Relaxed structures from a DFT study of interstitial H in amorphous In-Ga-Zn oxide (In:Ga:Zn = 3:1:1)

They can include metastable forms and reference structures, such as a clean host or a free molecule. Learned potentials proposed many of the starting structures, and made any amorphous part.

A periodic cell (Ga14HIn42O98Zn14, charge -1), relaxed in r2SCAN:
169
Lattice="13.011 0 0 0 13.011 0 0 0 13.011" pbc="T T T"
Zn 1.082 8.144 0.086
O 5.094 9.783 0.146
O 12.586 9.341 0.421
In 6.186 0.859 0.47
In 1.182 2.994 0.588
H 12.809 4.583 0.795
O 2.558 4.676 0.756
Ga 3.589 10.803 0.826
In 8.823 11.351 0.764
O 12.558 0.091 0.926
In 11.24 3.591 0.865
Zn 6.543 8.69 0.893
In 4.309 3.485 1.054
O 6.192 5.109 1.108
In 0.176 11.227 1.2
In 7.608 3.521 1.335
Zn 10.817 8.911 1.29
O 9.452 4.668 1.509
O 2.185 11.843 1.494
O 10.123 1.825 1.598
O 10.683 10.918 1.605
O 4.876 12.335 1.567
O 7.985 9.637 1.722
O 7.735 12.888 1.734
O 5.853 2.38 1.858
O 1.367 7.572 1.892
O 2.705 2.215 2.062
O 12.854 2.575 2.225
Zn 11.723 0.943 2.368
In 2.228 5.864 2.508
O 5.876 7.734 2.548
O 3.419 9.677 2.494
In 3.206 0.242 2.642
Ga 5.768 5.909 2.742
O 4.106 5.031 2.947
Zn 8.91 1.222 2.961
O 10.432 8.71 3.215
O 0.067 10.467 3.166
In 6.328 12.245 3.239
O 7.986 3.143 3.311
In 1.626 9.031 3.429
Ga 4.839 9.027 3.388
In 8.209 8.88 3.694
In 10.911 10.772 3.694
In 1.281 2.534 3.778
In 9.658 4.339 3.881
O 1.448 4.57 3.869
O 11.485 5.318 3.856
O 6.105 10.281 3.905
O 8.796 6.577 4.014
O 11.753 12.825 3.982
O 4.718 0.262 4.147
Zn 10.712 7.074 4.092
O 1.739 0.428 4.303
O 8.926 10.805 4.337
O 7.792 0.335 4.431
O 6.15 5.359 4.447
O 9.991 2.227 4.534
O 1.723 7.217 4.58
In 0.514 11.817 4.882
In 4.399 4.296 4.974
In 0.196 5.702 5.057
O 4.348 8.574 5.103
In 7.728 2.297 5.228
O 3.117 2.584 5.276
O 1.526 10.027 5.354
In 11.347 1.125 5.629
Ga 4.469 1.261 5.623
O 0.063 2.443 5.615
O 7.356 8.401 5.649
In 7.593 6.202 5.721
O 11.935 7.358 5.714
Ga 8.346 11.904 5.687
O 8.555 4.231 5.805
O 11.748 10.665 5.772
O 5.699 2.652 5.963
In 5.683 9.869 6.086
In 2.976 7.567 6.289
O 6.604 11.787 6.332
O 3.63 5.518 6.441
In 12.997 9.052 6.401
In 1.696 1.29 6.524
O 9.871 12.763 6.461
O 0.127 12.919 6.812
O 3.566 0.409 7.009
O 10.95 4.772 7.046
O 0.715 5.181 6.994
O 8.918 10.569 7.236
O 8.039 2.043 7.323
Ga 9.486 3.665 7.335
O 8.999 6.776 7.345
Ga 10.679 11.046 7.274
O 10.806 2.216 7.499
In 12.55 3.526 7.523
O 6.539 5.457 7.463
In 11.089 6.728 7.542
O 1.36 8.052 7.55
O 4.061 10.402 7.604
In 8.303 8.699 7.675
In 2.513 4.532 7.912
O 11.271 9.108 7.857
In 6.455 3.355 7.988
O 4.308 7.585 7.972
O 1.484 2.682 8.115
O 6.438 9.495 8.114
Zn 6.749 11.456 8.245
In 9.473 0.788 8.345
Ga 3.657 12.074 8.319
Ga 5.011 5.962 8.451
O 4.517 4.116 8.719
Zn 0.017 12.609 8.797
O 8.535 4.081 8.89
Ga 4.652 9.147 8.912
O 10.998 12.025 8.859
O 1.981 12.026 9.16
In 7.988 6.009 9.34
O 8.048 12.503 9.25
O 5.242 12.218 9.36
O 11.931 6.938 9.489
O 12.384 3.76 9.624
O 2.443 5.819 9.566
In 1.445 7.689 9.589
Ga 11.56 8.78 9.633
O 8.805 7.902 9.674
O 6.023 6.402 9.934
Zn 6.539 0.579 10.047
O 6.339 2.478 9.963
O 3.008 9.032 10.096
O 12.742 0.933 10.185
O 3.289 1.808 10.16
In 1.277 2.393 10.249
O 0.211 9.388 10.206
O 9.499 1.703 10.273
Zn 11.249 2.432 10.417
O 5.429 9.262 10.615
In 9.459 11.683 10.552
Ga 4.655 2.875 10.732
Zn 8.191 3.128 10.836
O 10.496 9.798 10.77
In 1.953 10.787 10.88
In 12.522 5.367 11.005
O 7.948 5.04 11.442
In 5.74 11.096 11.482
O 1.168 4.018 11.591
O 0.962 6.857 11.623
In 8.686 8.656 11.58
In 2.703 5.512 11.71
Zn 3.242 0.613 11.825
O 4.548 4.387 11.778
Ga 4.014 8.726 11.815
Zn 12.093 10.188 11.785
O 7.989 10.56 11.832
O 6.671 12.85 11.803
O 0.287 11.684 11.86
O 3.648 11.757 11.925
In 5.991 5.959 11.994
O 10.858 4.85 12.071
Ga 12.777 0.508 12.151
O 1.465 1.381 12.272
O 11.601 2.079 12.327
O 4.115 6.99 12.321
O 9.998 12.459 12.337
O 4.575 1.899 12.491
Zn 9.68 1.302 12.685
O 7.95 2.298 12.696
O 7.376 7.401 12.695
O 2.471 9.525 12.668
In 9.26 5.959 12.857
O 10.132 7.824 12.866

A periodic cell (Ga14HIn42O98Zn14, charge -1), relaxed in HSE06:
169
Lattice="13.011 0 0 0 13.011 0 0 0 13.011" pbc="T T T"
Zn 1.087 8.142 0.09
O 5.087 9.788 0.149
O 12.599 9.358 0.419
In 6.192 0.858 0.485
In 1.203 3.002 0.605
In 11.246 3.567 0.833
H 12.812 4.546 0.821
O 2.586 4.667 0.754
Ga 3.587 10.807 0.828
In 8.804 11.322 0.773
O 12.515 0.046 0.895
Zn 6.537 8.673 0.909
In 4.319 3.48 1.079
O 6.181 5.099 1.113
In 0.212 11.225 1.192
In 7.613 3.535 1.344
Zn 10.834 8.912 1.294
O 9.466 4.649 1.491
O 2.197 11.875 1.471
O 10.144 1.822 1.621
O 10.651 10.912 1.614
O 4.875 12.354 1.579
O 7.724 12.866 1.742
O 7.965 9.628 1.751
O 5.874 2.387 1.853
O 1.407 7.57 1.897
O 2.724 2.219 2.076
O 12.889 2.539 2.223
Zn 11.751 0.922 2.365
In 2.23 5.851 2.497
O 5.771 7.728 2.517
O 3.4 9.715 2.514
In 3.204 0.248 2.65
Ga 5.742 5.915 2.734
Zn 8.9 1.181 2.95
O 4.091 5.027 2.974
O 10.507 8.715 3.218
O 0.096 10.487 3.152
O 8.027 3.11 3.305
In 6.309 12.248 3.251
In 1.623 9.031 3.432
Ga 4.82 9.046 3.397
In 8.242 8.887 3.715
In 10.937 10.763 3.688
In 1.289 2.543 3.788
O 1.367 4.583 3.813
In 9.743 4.194 3.885
O 11.442 5.307 3.905
O 6.084 10.295 3.911
O 8.736 6.744 4
O 11.77 12.813 3.994
O 4.712 0.28 4.147
Zn 10.672 7.064 4.105
O 1.743 0.433 4.308
O 7.78 0.323 4.439
O 6.167 5.355 4.423
O 8.96 10.789 4.356
O 10.002 2.161 4.548
O 1.7 7.235 4.592
In 0.525 11.819 4.888
In 4.431 4.311 4.993
In 0.194 5.722 5.055
O 4.328 8.598 5.112
In 7.727 2.287 5.223
O 3.117 2.613 5.273
O 1.501 10.024 5.351
Ga 4.451 1.281 5.615
O 0.063 2.435 5.619
In 11.368 1.091 5.652
In 7.608 6.213 5.69
O 11.926 7.348 5.73
O 7.323 8.42 5.679
Ga 8.356 11.885 5.692
O 8.604 4.238 5.758
O 11.76 10.666 5.782
O 5.704 2.653 5.952
In 5.684 9.867 6.09
In 2.968 7.579 6.287
O 6.621 11.764 6.334
O 3.604 5.537 6.407
In 12.991 9.041 6.398
In 1.692 1.308 6.53
O 9.867 12.757 6.476
O 0.138 12.93 6.811
O 3.554 0.424 7
O 0.714 5.153 6.961
O 10.943 4.774 7.124
O 8.93 10.551 7.246
O 8.041 2.07 7.308
Ga 9.477 3.663 7.329
O 8.992 6.794 7.339
Ga 10.684 11.034 7.282
O 6.543 5.454 7.404
O 10.805 2.214 7.489
In 12.548 3.528 7.529
In 11.071 6.738 7.547
O 1.357 8.05 7.549
O 4.065 10.411 7.601
In 8.271 8.7 7.671
In 2.512 4.553 7.896
O 11.294 9.111 7.861
In 6.452 3.371 7.988
O 4.289 7.58 7.985
O 1.493 2.699 8.115
O 6.425 9.5 8.129
Zn 6.74 11.459 8.248
In 9.465 0.791 8.337
Ga 3.656 12.081 8.307
Ga 5.045 5.971 8.411
O 4.519 4.15 8.657
Zn 0.023 12.608 8.803
O 8.497 4.094 8.865
Ga 4.641 9.155 8.908
O 10.996 12.023 8.863
O 1.988 12.015 9.155
In 8.011 6.015 9.337
O 5.237 12.235 9.343
O 8.059 12.503 9.255
O 11.907 6.935 9.489
O 12.407 3.751 9.631
O 2.373 5.796 9.566
In 1.456 7.693 9.585
Ga 11.567 8.777 9.634
O 8.789 7.906 9.673
O 6.052 6.374 9.906
O 6.324 2.477 9.956
Zn 6.539 0.571 10.052
O 2.998 9.035 10.094
O 12.772 0.945 10.19
O 9.496 1.733 10.234
O 3.282 1.834 10.189
O 0.215 9.371 10.211
In 1.282 2.419 10.252
Zn 11.261 2.413 10.41
In 9.451 11.659 10.55
O 5.403 9.286 10.614
Ga 4.667 2.854 10.777
Zn 8.185 3.127 10.84
O 10.501 9.793 10.77
In 1.966 10.787 10.874
In 12.545 5.369 10.987
O 7.974 5.052 11.442
In 5.728 11.093 11.5
O 1.173 4.022 11.607
O 0.97 6.852 11.622
In 8.676 8.644 11.578
In 2.709 5.505 11.696
Zn 3.232 0.621 11.847
O 4.558 4.396 11.758
Ga 4.009 8.731 11.816
Zn 12.109 10.194 11.776
O 7.981 10.539 11.832
O 0.307 11.688 11.836
O 6.633 12.849 11.814
O 3.644 11.761 11.92
In 5.999 5.961 11.971
Ga 12.795 0.51 12.148
O 10.901 4.875 12.082
O 1.46 1.399 12.294
O 11.579 2.059 12.321
O 4.12 6.985 12.271
O 9.931 12.444 12.334
O 4.58 1.906 12.516
Zn 9.677 1.283 12.717
O 7.956 2.305 12.714
O 7.359 7.4 12.682
O 2.476 9.531 12.667
In 9.287 5.95 12.854
O 10.101 7.827 12.879

A periodic cell (Ga14HIn42O98Zn14, charge +1), relaxed in r2SCAN:
169
Lattice="13.011 0 0 0 13.011 0 0 0 13.011" pbc="T T T"
Zn 1.031 8.198 0.11
O 5.099 9.774 0.166
In 6.101 0.824 0.485
In 1.346 2.88 0.535
O 12.533 9.452 0.468
In 10.966 3.385 0.712
O 2.578 4.671 0.792
Ga 3.602 10.781 0.85
In 8.836 11.357 0.786
Zn 6.566 8.71 0.911
In 4.361 3.548 0.974
O 12.831 0.369 1.05
O 6.122 5.089 1.097
In 0.212 11.347 1.231
In 7.537 3.492 1.343
Zn 10.927 8.755 1.301
O 10.037 1.643 1.522
O 9.377 4.612 1.515
O 2.218 11.822 1.53
O 4.864 12.309 1.597
O 8.065 9.621 1.708
O 7.674 12.864 1.727
O 12.742 3.308 1.814
O 10.705 11.418 1.787
O 5.79 2.365 1.865
O 1.266 7.545 1.898
O 2.612 2.17 2.131
Zn 11.313 0.358 2.181
H 12.947 4.05 2.436
O 3.405 9.616 2.495
In 2.261 5.907 2.554
O 5.893 7.737 2.557
In 3.214 0.204 2.681
Ga 5.751 5.919 2.74
Zn 8.827 1.168 2.94
O 4.088 5.06 3.049
O 10.524 8.745 3.138
O 0.09 10.49 3.161
O 7.981 3.068 3.299
In 6.317 12.216 3.268
In 1.596 9.004 3.419
Ga 4.826 9.002 3.408
O 1.136 4.522 3.605
In 8.163 8.873 3.709
O 11.428 5.331 3.826
In 10.933 10.738 3.767
In 1.484 2.529 3.93
In 9.681 4.251 3.859
O 6.118 10.242 3.902
O 8.768 6.741 3.991
O 11.8 12.8 4.024
Zn 10.686 7.103 4.079
O 4.732 0.274 4.168
O 7.797 0.286 4.448
O 1.803 0.407 4.378
O 6.259 5.316 4.39
O 8.946 10.725 4.404
O 10 2.189 4.512
O 1.772 7.121 4.535
In 0.542 11.793 4.901
In 4.553 4.306 5.05
In 0.155 5.706 5.027
O 4.346 8.55 5.123
In 7.765 2.259 5.237
O 3.167 2.635 5.325
O 1.523 9.962 5.351
In 11.367 1.106 5.612
O 0.113 2.41 5.601
Ga 4.484 1.25 5.656
In 7.633 6.215 5.706
O 11.929 7.363 5.691
O 7.318 8.395 5.709
Ga 8.346 11.862 5.715
O 8.603 4.236 5.765
O 11.765 10.643 5.813
O 5.737 2.625 5.991
In 5.668 9.848 6.116
In 2.969 7.547 6.296
O 6.596 11.761 6.342
In 12.996 9.039 6.441
O 3.688 5.514 6.474
O 9.879 12.744 6.463
In 1.702 1.233 6.613
O 0.135 12.88 6.834
O 0.769 5.13 6.902
O 3.588 0.404 7.046
O 10.98 4.784 7.05
O 8.088 2.056 7.317
Ga 9.515 3.664 7.316
O 8.913 10.568 7.296
Ga 10.678 11.034 7.292
O 6.533 5.407 7.388
O 8.995 6.768 7.361
O 10.837 2.208 7.497
In 12.572 3.532 7.512
In 11.083 6.748 7.54
O 1.348 7.997 7.56
O 4.04 10.382 7.627
In 8.277 8.694 7.698
In 2.53 4.535 7.919
O 11.276 9.073 7.882
In 6.495 3.348 7.992
O 4.258 7.556 8.032
O 1.485 2.69 8.121
O 6.417 9.491 8.155
In 9.48 0.769 8.334
Zn 6.737 11.452 8.26
Ga 5.064 5.958 8.403
Ga 3.658 12.05 8.351
O 4.528 4.126 8.764
Zn 0.012 12.578 8.81
O 8.559 4.08 8.877
Ga 4.638 9.132 8.941
O 10.996 12.011 8.875
O 1.981 12.027 9.199
In 8.057 6.009 9.35
O 8.035 12.516 9.255
O 5.238 12.21 9.389
O 11.93 6.919 9.507
O 12.393 3.752 9.633
O 2.253 5.728 9.618
In 1.438 7.691 9.614
O 8.832 7.909 9.688
Ga 11.555 8.76 9.667
O 6.082 6.37 9.897
O 6.35 2.485 9.953
Zn 6.527 0.583 10.069
O 3.297 1.845 10.113
O 2.99 9.03 10.125
O 12.759 0.925 10.169
In 1.276 2.417 10.244
O 0.197 9.403 10.248
O 9.478 1.692 10.28
Zn 11.266 2.352 10.316
In 9.432 11.626 10.517
Ga 4.644 2.953 10.639
O 5.421 9.235 10.642
Zn 8.171 3.148 10.813
O 10.485 9.779 10.786
In 1.937 10.787 10.918
In 12.556 5.374 10.982
O 8.024 5.064 11.442
In 5.75 11.08 11.485
In 8.674 8.647 11.595
Zn 3.31 0.598 11.71
O 1.119 3.999 11.688
In 2.675 5.529 11.749
O 0.951 6.882 11.671
O 4.545 4.414 11.763
Ga 3.999 8.727 11.839
Zn 12.046 10.247 11.8
O 7.976 10.551 11.842
O 6.67 12.851 11.823
O 3.657 11.745 11.927
In 6.001 5.988 11.963
O 0.263 11.712 11.958
Ga 12.793 0.532 12.162
O 1.515 1.339 12.183
O 11.531 1.996 12.247
O 11.042 4.939 12.306
O 4.117 6.986 12.319
O 10.04 12.379 12.306
Zn 9.531 1.198 12.493
O 4.548 1.926 12.472
O 7.929 2.327 12.671
O 7.39 7.384 12.732
O 2.454 9.532 12.697
O 10.157 7.818 12.848
In 9.277 5.966 12.904

A periodic cell (Ga14HIn42O98Zn14, charge +1), relaxed in HSE06:
169
Lattice="13.011 0 0 0 13.011 0 0 0 13.011" pbc="T T T"
Zn 1.046 8.193 0.112
O 5.095 9.782 0.171
In 6.082 0.817 0.501
In 1.383 2.903 0.548
O 12.55 9.46 0.458
In 10.964 3.38 0.686
O 2.64 4.662 0.794
In 8.818 11.347 0.8
In 4.423 3.564 0.87
Zn 6.566 8.699 0.921
Ga 3.607 10.787 0.859
O 12.821 0.324 1.037
O 6.112 5.09 1.093
In 0.247 11.334 1.22
Zn 10.956 8.731 1.293
In 7.549 3.504 1.355
O 10.061 1.651 1.549
O 9.385 4.607 1.497
O 2.232 11.836 1.524
O 4.854 12.327 1.618
O 12.746 3.364 1.738
O 8.047 9.629 1.73
O 7.648 12.851 1.734
O 5.801 2.392 1.835
O 10.663 11.425 1.813
O 1.304 7.537 1.901
Zn 11.322 0.332 2.184
O 2.562 2.152 2.168
H 12.973 4.046 2.417
O 5.84 7.74 2.549
O 3.393 9.637 2.515
In 2.252 5.888 2.563
In 3.194 0.209 2.7
Ga 5.726 5.925 2.734
Zn 8.806 1.128 2.918
O 4.066 5.13 3.128
O 10.62 8.742 3.131
O 0.12 10.505 3.149
O 8.022 3.029 3.29
In 6.292 12.222 3.284
In 1.593 8.999 3.423
Ga 4.81 9.01 3.422
O 1.082 4.519 3.58
In 8.123 8.92 3.739
In 10.954 10.719 3.764
In 9.753 4.124 3.87
O 11.386 5.323 3.869
O 6.11 10.246 3.908
In 1.514 2.549 3.974
O 8.724 6.882 4.005
O 11.814 12.78 4.043
Zn 10.646 7.103 4.087
O 4.72 0.292 4.171
O 1.813 0.404 4.419
O 6.296 5.293 4.351
O 8.976 10.708 4.43
O 7.785 0.267 4.455
O 10.008 2.125 4.541
O 1.745 7.123 4.548
In 0.547 11.785 4.908
In 0.141 5.713 5.024
In 4.595 4.339 5.083
O 4.316 8.578 5.136
In 7.774 2.24 5.23
O 3.187 2.675 5.335
O 1.491 9.948 5.349
In 11.387 1.067 5.638
O 0.118 2.393 5.61
Ga 4.47 1.272 5.655
O 8.642 4.233 5.733
In 7.642 6.215 5.679
O 11.913 7.343 5.713
O 7.263 8.396 5.749
Ga 8.352 11.845 5.724
O 11.768 10.633 5.824
O 5.753 2.618 5.984
In 5.653 9.845 6.139
In 2.957 7.55 6.298
O 6.606 11.735 6.346
In 12.983 9.018 6.438
O 3.684 5.525 6.497
O 9.873 12.731 6.483
In 1.693 1.225 6.629
O 0.134 12.878 6.843
O 0.77 5.09 6.866
O 3.582 0.422 7.047
O 10.975 4.782 7.124
O 8.107 2.065 7.3
Ga 9.514 3.654 7.309
O 6.48 5.366 7.285
O 8.92 10.543 7.304
Ga 10.676 11.017 7.3
O 8.966 6.772 7.368
O 10.845 2.2 7.494
In 12.569 3.526 7.52
In 11.051 6.754 7.549
O 1.341 7.989 7.559
O 4.043 10.397 7.634
In 8.238 8.691 7.702
In 2.514 4.538 7.916
O 11.286 9.059 7.887
In 6.515 3.353 7.972
O 4.256 7.564 8.03
O 1.484 2.694 8.122
O 6.406 9.505 8.179
In 9.478 0.766 8.334
Ga 5.069 5.955 8.345
Zn 6.732 11.462 8.268
Ga 3.662 12.064 8.35
O 4.524 4.122 8.751
O 8.521 4.096 8.842
Zn 0.01 12.573 8.824
Ga 4.63 9.14 8.943
O 10.99 11.998 8.882
O 1.99 12.021 9.2
O 8.048 12.513 9.268
In 8.087 6.014 9.364
O 5.236 12.228 9.386
O 11.893 6.907 9.514
O 12.419 3.744 9.645
O 2.242 5.731 9.606
In 1.453 7.699 9.608
O 8.814 7.916 9.691
Ga 11.56 8.75 9.668
O 6.104 6.332 9.839
O 6.346 2.484 9.92
Zn 6.53 0.581 10.089
O 3.278 1.878 10.123
O 2.983 9.037 10.125
O 12.783 0.931 10.18
O 9.48 1.716 10.249
O 0.201 9.386 10.242
Zn 11.278 2.338 10.319
In 1.269 2.439 10.253
Ga 4.638 3.001 10.546
In 9.428 11.605 10.524
O 5.399 9.256 10.647
Zn 8.163 3.147 10.811
O 10.494 9.772 10.788
In 1.957 10.796 10.917
In 12.563 5.376 10.978
O 8.035 5.083 11.427
In 5.742 11.082 11.499
In 8.677 8.643 11.597
Zn 3.313 0.624 11.713
O 1.137 4.018 11.698
O 4.561 4.424 11.724
In 2.679 5.534 11.732
O 0.959 6.878 11.66
Ga 3.996 8.739 11.842
Zn 12.073 10.246 11.782
O 7.973 10.534 11.843
O 6.65 12.846 11.844
In 6.006 6.01 11.914
O 0.285 11.714 11.939
O 3.658 11.758 11.923
Ga 12.815 0.535 12.168
O 1.514 1.37 12.2
O 11.516 1.972 12.248
O 11.043 4.935 12.285
O 4.123 6.986 12.266
O 9.989 12.366 12.312
Zn 9.537 1.193 12.51
O 4.568 1.931 12.461
O 7.96 2.355 12.68
O 7.375 7.388 12.709
O 2.463 9.54 12.696
In 9.286 5.953 12.893
O 10.131 7.806 12.859

A periodic cell (Ga14HIn42O98Zn14, charge +1), relaxed in r2SCAN:
169
Lattice="13.011 0 0 0 13.011 0 0 0 13.011" pbc="T T T"
Zn 1.041 8.186 0.122
O 5.115 9.775 0.166
In 6.111 0.841 0.474
In 1.365 2.895 0.483
O 12.527 9.427 0.479
O 2.575 4.689 0.749
In 8.84 11.339 0.754
In 11.181 3.353 0.941
Zn 6.575 8.694 0.898
Ga 3.618 10.78 0.858
In 4.368 3.546 1.043
O 12.831 0.295 1.05
O 6.216 5.085 1.122
In 0.244 11.3 1.224
Zn 10.893 8.791 1.32
In 7.607 3.483 1.368
O 10.056 1.61 1.547
O 9.452 4.59 1.555
O 2.234 11.794 1.569
O 4.862 12.329 1.595
O 8.074 9.61 1.686
O 7.645 12.817 1.709
O 10.692 11.361 1.778
O 5.863 2.374 1.896
O 1.263 7.561 1.925
O 12.971 3.155 1.965
O 2.72 2.219 2.064
Zn 11.322 0.311 2.174
In 2.182 5.86 2.491
O 3.433 9.582 2.487
O 5.992 7.738 2.607
In 3.207 0.255 2.666
Zn 8.735 1.091 2.813
Ga 5.797 5.914 2.752
O 4.104 5.117 2.925
O 10.429 8.749 3.168
O 0.059 10.479 3.171
O 8.175 2.971 3.323
In 6.298 12.219 3.273
In 1.619 9.038 3.443
Ga 4.848 8.979 3.408
In 1.232 2.58 3.674
In 8.152 8.899 3.687
In 9.63 4.512 3.828
O 11.541 5.42 3.847
In 10.91 10.743 3.782
O 6.119 10.249 3.896
O 1.574 4.587 3.975
O 8.828 6.586 4.029
O 11.722 12.813 4.04
Zn 10.755 7.16 4.143
O 4.728 0.274 4.17
O 1.69 0.484 4.247
O 10.695 2.658 4.342
O 7.841 0.38 4.433
H 11.566 3.082 4.373
O 6.189 5.235 4.416
O 8.903 10.792 4.354
O 1.732 7.259 4.621
In 4.292 4.332 4.935
In 0.531 11.836 4.865
In 0.231 5.753 5.073
O 4.381 8.543 5.129
In 7.524 2.352 5.19
O 3.107 2.574 5.245
O 1.543 10.064 5.362
Ga 4.43 1.258 5.648
O 0.081 2.502 5.567
O 7.357 8.381 5.649
In 11.405 1.08 5.676
O 8.565 4.186 5.728
In 7.572 6.193 5.719
O 11.946 7.412 5.746
Ga 8.352 11.903 5.704
O 11.765 10.669 5.816
O 5.622 2.671 6.018
In 5.684 9.866 6.098
In 2.99 7.586 6.33
O 6.598 11.796 6.307
In 0.025 9.083 6.447
O 9.863 12.792 6.446
In 1.686 1.356 6.478
O 3.634 5.533 6.464
O 0.119 12.973 6.791
O 3.507 0.392 7.001
O 10.928 4.788 7.04
O 0.694 5.235 7.029
O 8.92 10.579 7.239
O 8.033 2.055 7.253
Ga 9.472 3.66 7.285
O 9 6.772 7.34
Ga 10.686 11.021 7.309
O 6.541 5.439 7.438
O 10.802 2.216 7.459
In 12.536 3.57 7.53
In 11.103 6.741 7.558
O 1.386 8.084 7.598
O 4.052 10.39 7.611
In 8.302 8.701 7.677
In 2.505 4.579 7.937
O 11.288 9.116 7.901
In 6.455 3.36 8.003
O 4.31 7.571 8.033
O 1.468 2.721 8.101
O 6.44 9.507 8.116
Zn 6.716 11.478 8.234
In 9.439 0.798 8.325
Ga 3.621 12.062 8.316
Ga 5.065 5.968 8.472
O 4.517 4.144 8.78
Zn 0.02 12.616 8.777
O 8.533 4.058 8.858
Ga 4.654 9.156 8.934
O 10.987 12.043 8.858
O 1.955 12.018 9.185
O 8.025 12.518 9.244
In 8.075 6.005 9.334
O 5.214 12.225 9.351
O 11.919 6.922 9.532
O 12.348 3.772 9.644
O 2.364 5.807 9.617
In 1.448 7.713 9.636
O 8.842 7.914 9.671
Ga 11.557 8.764 9.678
O 6.115 6.354 9.944
Zn 6.494 0.581 10.05
O 6.357 2.49 9.969
O 3.337 1.827 10.115
O 3.013 9.051 10.13
O 12.753 0.932 10.171
In 1.309 2.373 10.213
O 9.491 1.695 10.279
O 0.199 9.395 10.276
Zn 11.277 2.359 10.372
In 9.437 11.649 10.516
O 5.445 9.244 10.629
Ga 4.661 2.946 10.688
Zn 8.182 3.138 10.823
O 10.484 9.793 10.791
In 1.943 10.792 10.918
In 12.587 5.359 11.015
O 8.123 5.06 11.446
In 5.762 11.077 11.488
O 1.198 3.987 11.606
In 8.687 8.628 11.592
Zn 3.328 0.592 11.727
In 2.731 5.541 11.735
O 0.98 6.872 11.679
O 4.594 4.414 11.799
Ga 4.017 8.73 11.835
Zn 12.048 10.237 11.812
O 7.987 10.544 11.832
O 6.657 12.857 11.807
O 3.667 11.739 11.933
In 6.055 5.972 12.003
O 0.271 11.699 11.951
Ga 12.802 0.52 12.176
O 1.525 1.315 12.168
O 11.559 2.009 12.306
O 4.163 6.996 12.33
O 10.035 12.402 12.306
Zn 9.592 1.247 12.524
O 4.552 1.936 12.499
O 11.209 4.909 12.479
O 7.932 2.307 12.692
O 7.42 7.38 12.74
O 2.463 9.527 12.704
In 9.398 5.914 12.908
O 10.179 7.809 12.853
